Relaxed structures from a DFT study of these cases:
- MoCl5 adsorbed on a full inhibitor layer of pyrrole (bound by pyrrole → C4H4N* + ½ H2; 3.9 per nm²) on bare TiN(100)
- MoCl5 adsorbed on a full inhibitor layer of pyrrole (bound by pyrrole → C4H4N* + ½ H2; 3.9 per nm²), less one molecule per cell, on bare TiN(100)
- the reaction MoCl5 → MoCl4* + Cl* at a full inhibitor layer of pyrrole (bound by pyrrole → C4H4N* + ½ H2; 3.9 per nm²), less one molecule per cell, on bare TiN(100)

They can include metastable forms and reference structures, such as a clean host or a free molecule. Learned potentials proposed many of the starting structures, and made any amorphous part.

A slab (C24H24N86Ti80), relaxed in r2SCAN+rVV10 with the first 80 atoms held:
214
Lattice="13.3585 0 0 0 13.3585 0 0 0 25" pbc="T T F"
N 0 0 6
N 6.679 0 6
Ti 4.676 0.668 6
Ti 11.355 0.668 6
N 2.672 1.336 6
N 9.351 1.336 6
Ti 0.668 2.004 6
Ti 7.347 2.004 6
N 5.343 2.672 6
N 12.023 2.672 6
Ti 3.34 3.34 6
Ti 10.019 3.34 6
N 1.336 4.008 6
N 8.015 4.008 6
Ti 6.011 4.676 6
Ti 12.691 4.676 6
N 4.008 5.343 6
N 10.687 5.343 6
Ti 2.004 6.011 6
Ti 8.683 6.011 6
N 0 6.679 6
N 6.679 6.679 6
Ti 4.676 7.347 6
Ti 11.355 7.347 6
N 2.672 8.015 6
N 9.351 8.015 6
Ti 0.668 8.683 6
Ti 7.347 8.683 6
N 5.343 9.351 6
N 12.023 9.351 6
Ti 3.34 10.019 6
Ti 10.019 10.019 6
N 1.336 10.687 6
N 8.015 10.687 6
Ti 6.011 11.355 6
Ti 12.691 11.355 6
N 4.008 12.023 6
N 10.687 12.023 6
Ti 2.004 12.691 6
Ti 8.683 12.691 6
Ti 0 0 8.112
Ti 6.679 0 8.112
N 4.676 0.668 8.112
N 11.355 0.668 8.112
Ti 2.672 1.336 8.112
Ti 9.351 1.336 8.112
N 0.668 2.004 8.112
N 7.347 2.004 8.112
Ti 5.343 2.672 8.112
Ti 12.023 2.672 8.112
N 3.34 3.34 8.112
N 10.019 3.34 8.112
Ti 1.336 4.008 8.112
Ti 8.015 4.008 8.112
N 6.011 4.676 8.112
N 12.691 4.676 8.112
Ti 4.008 5.343 8.112
Ti 10.687 5.343 8.112
N 2.004 6.011 8.112
N 8.683 6.011 8.112
Ti 0 6.679 8.112
Ti 6.679 6.679 8.112
N 4.676 7.347 8.112
N 11.355 7.347 8.112
Ti 2.672 8.015 8.112
Ti 9.351 8.015 8.112
N 0.668 8.683 8.112
N 7.347 8.683 8.112
Ti 5.343 9.351 8.112
Ti 12.023 9.351 8.112
N 3.34 10.019 8.112
N 10.019 10.019 8.112
Ti 1.336 10.687 8.112
Ti 8.015 10.687 8.112
N 6.011 11.355 8.112
N 12.691 11.355 8.112
Ti 4.008 12.023 8.112
Ti 10.687 12.023 8.112
N 2.004 12.691 8.112
N 8.683 12.691 8.112
N -0.001 0.007 10.24
Ti 4.684 0.703 10.231
Ti 11.334 0.662 10.219
N 2.671 1.332 10.248
Ti 0.676 2.02 10.235
Ti 7.352 1.999 10.227
N 12.022 2.675 10.239
Ti 3.346 3.337 10.22
Ti 10.009 3.331 10.229
N 8.015 4.01 10.248
Ti 6.005 4.641 10.234
Ti 12.684 4.698 10.216
N 4.012 5.352 10.248
Ti 1.99 6.002 10.209
Ti 8.691 6.032 10.205
N 6.678 6.671 10.249
Ti 11.358 7.346 10.223
Ti 4.69 7.383 10.234
N 2.673 8.011 10.249
Ti 0.671 8.689 10.233
Ti 7.354 8.679 10.224
Ti 3.325 10.021 10.229
Ti 10.016 10.012 10.239
N 8.016 10.688 10.25
Ti 6 11.318 10.237
Ti 12.708 11.352 10.229
N 4.012 12.029 10.247
Ti 2.001 12.667 10.223
Ti 8.689 12.707 10.209
N 9.348 1.338 10.259
N 5.346 2.671 10.254
N 1.334 4.013 10.254
N 10.68 5.343 10.251
N 0 6.686 10.259
N 9.358 8.019 10.266
N 5.342 9.351 10.255
N 12.024 9.353 10.25
N 1.336 10.684 10.257
N 10.687 12.017 10.253
N 6.676 13.349 10.25
Ti 0.009 0.002 12.229
Ti 2.666 1.355 12.248
Ti 12.021 2.676 12.223
Ti 8.007 3.993 12.249
Ti 4.017 5.336 12.243
N 8.658 5.984 12.249
Ti 4.007 12.022 12.238
Ti 6.699 0.002 12.255
N 4.674 0.658 12.348
N 11.375 0.683 12.314
N 7.355 2.002 12.334
N 3.322 3.351 12.324
Ti 1.337 4.03 12.315
N 12.653 4.673 12.296
Ti 10.653 5.353 12.304
N 2.041 6.013 12.254
Ti 6.701 6.682 12.254
N 11.384 7.36 12.307
Ti 2.662 8.009 12.256
N 0.664 8.668 12.327
N 7.37 8.676 12.318
Ti 12.038 9.358 12.253
N 3.329 10.023 12.335
Ti 8.011 10.67 12.252
N 12.684 11.371 12.347
Ti 10.656 12.037 12.293
N 2.011 12.707 12.349
N 8.659 12.664 12.262
Ti 9.38 1.348 12.422
N 0.663 2.012 12.395
N 10.015 3.339 12.374
N 6.016 4.676 12.364
Ti 13.349 6.657 12.405
N 4.675 7.337 12.354
Ti 9.387 8.03 12.427
N 10.021 10.02 12.388
N 6.012 11.357 12.36
Ti 5.333 2.659 12.461
Ti 5.336 9.342 12.455
Ti 1.328 10.701 12.481
N 0.4 6.188 14.443
N 9.496 7.421 14.445
N 9.425 0.814 14.457
N 5.179 2.615 14.501
N 5.407 9.28 14.492
N 1.191 10.643 14.507
H 0.093 4.06 14.561
H 11.3 6.257 14.607
H 11.221 13.001 14.625
C 0.8 4.871 14.679
C 10.218 6.26 14.703
H 12.42 10.707 14.798
C 10.149 13.034 14.781
H 4.334 0.68 14.882
H 5.902 4.573 14.933
H 4.653 7.327 14.887
H 6.223 11.209 14.898
C 8.195 0.652 15.037
H 7.441 1.425 14.964
C 1.345 6.971 15.036
C 8.265 7.233 15
H 7.521 8.017 14.971
H 1.259 8.05 15.021
H 3.26 10.452 15.045
C 4.61 1.64 15.293
C 5.457 3.676 15.332
C 5.058 8.231 15.31
C 5.901 10.269 15.314
C 0.03 10.547 15.252
C 1.976 4.851 15.426
C 9.429 5.364 15.425
C 2.236 10.459 15.387
C 8.179 5.982 15.608
C 2.329 6.193 15.646
C 9.38 12.179 15.565
C 8.129 12.806 15.727
H 2.49 3.974 15.797
H 9.746 4.407 15.816
H 9.705 11.246 16.003
H 7.343 5.602 16.174
H 3.159 6.56 16.227
H 7.298 12.461 16.322
C 4.54 2.073 16.603
C 5.087 3.378 16.629
C 5.319 8.546 16.627
C 5.863 9.854 16.63
C 0.337 10.307 16.575
C 1.75 10.257 16.663
H 4.152 1.509 17.438
H 12.987 10.191 17.381
H 5.197 4.021 17.489
H 5.144 7.914 17.485
H 2.347 10.085 17.544
H 6.18 10.422 17.491

A slab (C24Cl5H24MoN86Ti80, net moment 1.8 μB), relaxed in r2SCAN+rVV10 with the first 80 atoms held:
220
Lattice="13.3585 0 0 0 13.3585 0 0 0 25" pbc="T T F"
N 0 0 6
N 6.679 0 6
Ti 4.676 0.668 6
Ti 11.355 0.668 6
N 2.672 1.336 6
N 9.351 1.336 6
Ti 0.668 2.004 6
Ti 7.347 2.004 6
N 5.343 2.672 6
N 12.023 2.672 6
Ti 3.34 3.34 6
Ti 10.019 3.34 6
N 1.336 4.008 6
N 8.015 4.008 6
Ti 6.011 4.676 6
Ti 12.691 4.676 6
N 4.008 5.343 6
N 10.687 5.343 6
Ti 2.004 6.011 6
Ti 8.683 6.011 6
N 0 6.679 6
N 6.679 6.679 6
Ti 4.676 7.347 6
Ti 11.355 7.347 6
N 2.672 8.015 6
N 9.351 8.015 6
Ti 0.668 8.683 6
Ti 7.347 8.683 6
N 5.343 9.351 6
N 12.023 9.351 6
Ti 3.34 10.019 6
Ti 10.019 10.019 6
N 1.336 10.687 6
N 8.015 10.687 6
Ti 6.011 11.355 6
Ti 12.691 11.355 6
N 4.008 12.023 6
N 10.687 12.023 6
Ti 2.004 12.691 6
Ti 8.683 12.691 6
Ti 0 0 8.112
Ti 6.679 0 8.112
N 4.676 0.668 8.112
N 11.355 0.668 8.112
Ti 2.672 1.336 8.112
Ti 9.351 1.336 8.112
N 0.668 2.004 8.112
N 7.347 2.004 8.112
Ti 5.343 2.672 8.112
Ti 12.023 2.672 8.112
N 3.34 3.34 8.112
N 10.019 3.34 8.112
Ti 1.336 4.008 8.112
Ti 8.015 4.008 8.112
N 6.011 4.676 8.112
N 12.691 4.676 8.112
Ti 4.008 5.343 8.112
Ti 10.687 5.343 8.112
N 2.004 6.011 8.112
N 8.683 6.011 8.112
Ti 0 6.679 8.112
Ti 6.679 6.679 8.112
N 4.676 7.347 8.112
N 11.355 7.347 8.112
Ti 2.672 8.015 8.112
Ti 9.351 8.015 8.112
N 0.668 8.683 8.112
N 7.347 8.683 8.112
Ti 5.343 9.351 8.112
Ti 12.023 9.351 8.112
N 3.34 10.019 8.112
N 10.019 10.019 8.112
Ti 1.336 10.687 8.112
Ti 8.015 10.687 8.112
N 6.011 11.355 8.112
N 12.691 11.355 8.112
Ti 4.008 12.023 8.112
Ti 10.687 12.023 8.112
N 2.004 12.691 8.112
N 8.683 12.691 8.112
Ti 4.689 0.7 10.225
Ti 11.373 0.681 10.241
Ti 0.651 1.995 10.236
Ti 7.344 2.02 10.242
Ti 3.345 3.338 10.225
Ti 10.001 3.31 10.225
Ti 6.015 4.632 10.237
Ti 12.691 4.676 10.221
N 4.015 5.349 10.249
N 10.684 5.337 10.245
Ti 1.99 6.018 10.192
Ti 8.684 6.022 10.218
N 6.673 6.671 10.245
Ti 11.356 7.347 10.221
Ti 4.682 7.381 10.237
Ti 0.673 8.687 10.229
Ti 7.355 8.688 10.22
Ti 3.323 10.018 10.225
Ti 10.006 10.003 10.207
Ti 6.015 11.308 10.232
Ti 12.724 11.371 10.237
N 4.007 12.028 10.245
N 10.695 12.023 10.247
Ti 1.973 12.684 10.224
Ti 8.685 12.706 10.241
N 6.677 13.35 10.245
N 13.356 0.007 10.275
N 2.667 1.334 10.251
N 9.349 1.327 10.253
N 5.343 2.671 10.258
N 12.017 2.677 10.257
N 1.336 4.006 10.253
N 8.018 4.013 10.26
N 13.353 6.682 10.259
N 2.672 8.014 10.251
N 9.355 8.011 10.254
N 5.339 9.349 10.253
N 12.025 9.358 10.251
N 1.337 10.685 10.254
N 8.021 10.689 10.258
Ti 10.682 5.348 12.25
N 2.04 6.012 12.198
Ti 6.674 6.682 12.236
Ti 4.004 12.018 12.224
Ti 10.695 12.031 12.236
Ti 6.675 13.342 12.235
N 4.673 0.651 12.326
Ti 2.671 1.355 12.254
N 0.674 2.04 12.329
Ti 11.993 2.685 12.342
N 10.006 3.33 12.266
N 3.319 3.352 12.318
Ti 1.335 4.038 12.3
Ti 8.032 4.01 12.346
N 12.677 4.687 12.289
Ti 4.007 5.334 12.253
N 8.683 6.036 12.305
Ti 2.667 7.994 12.28
N 0.651 8.668 12.303
N 7.346 8.656 12.276
Ti 12.017 9.338 12.257
N 3.337 10.021 12.322
N 10.052 10.049 12.251
Ti 8.049 10.668 12.312
N 12.688 11.354 12.35
N 2.024 12.698 12.319
N 11.347 0.665 12.359
Ti 9.336 1.319 12.365
N 7.343 1.996 12.355
N 6.008 4.679 12.383
Ti 13.342 6.664 12.413
N 4.673 7.339 12.359
N 11.362 7.336 12.362
Ti 9.359 7.989 12.418
N 6.011 11.358 12.362
N 8.68 12.663 12.36
Ti 0.009 0.021 12.5
Ti 5.335 2.667 12.47
Ti 5.333 9.358 12.462
Ti 1.334 10.693 12.478
N 0.569 6.313 14.417
N 9.42 8.509 14.419
N 5.08 2.534 14.504
N 5.453 9.36 14.504
H 7.509 9.45 14.51
N 1.344 10.556 14.476
N 9.178 1.113 14.588
H 0.391 4.185 14.647
H 4.021 0.664 14.689
C 1.059 5.038 14.653
C 8.557 9.543 14.725
Cl 0.164 0.185 14.783
Cl 11.674 3.17 14.811
Cl 8.627 4.403 14.8
C 1.562 7.169 14.819
H 5.497 7.245 14.849
H 1.393 8.237 14.827
H 12.607 10.481 14.827
H 7.129 1.721 14.931
H 3.43 10.543 14.937
H 11.432 8.107 15.022
H 5.576 11.448 14.988
H 11.121 0.302 15.097
C 10.591 8.787 15.068
C 4.365 1.561 15.183
H 5.977 4.361 15.161
C 2.337 5.095 15.204
C 8.014 1.256 15.342
C 2.662 6.462 15.305
C 5.595 8.23 15.284
C 0.228 10.37 15.256
C 2.43 10.484 15.32
C 10.111 0.509 15.429
C 5.405 3.491 15.439
C 5.62 10.434 15.359
H 2.918 4.254 15.555
C 9.17 10.444 15.584
H 3.538 6.903 15.755
C 10.471 9.965 15.804
H 8.688 11.292 16.043
Mo 9.682 2.63 16.177
C 4.254 1.896 16.518
H 11.216 10.39 16.458
C 8.213 0.749 16.639
C 5.83 8.575 16.595
C 5.833 9.992 16.644
C 0.595 10.176 16.569
C 2.011 10.257 16.611
C 9.541 0.281 16.696
C 4.931 3.127 16.684
H 3.745 1.319 17.274
H 7.495 0.795 17.442
H 5.99 7.893 17.416
H 13.293 10.003 17.406
H 2.65 10.149 17.474
H 5.981 10.612 17.515
H 5.063 3.684 17.599
H 10.058 13.239 17.554
Cl 11.331 2.582 17.843
Cl 8.369 3.657 17.829
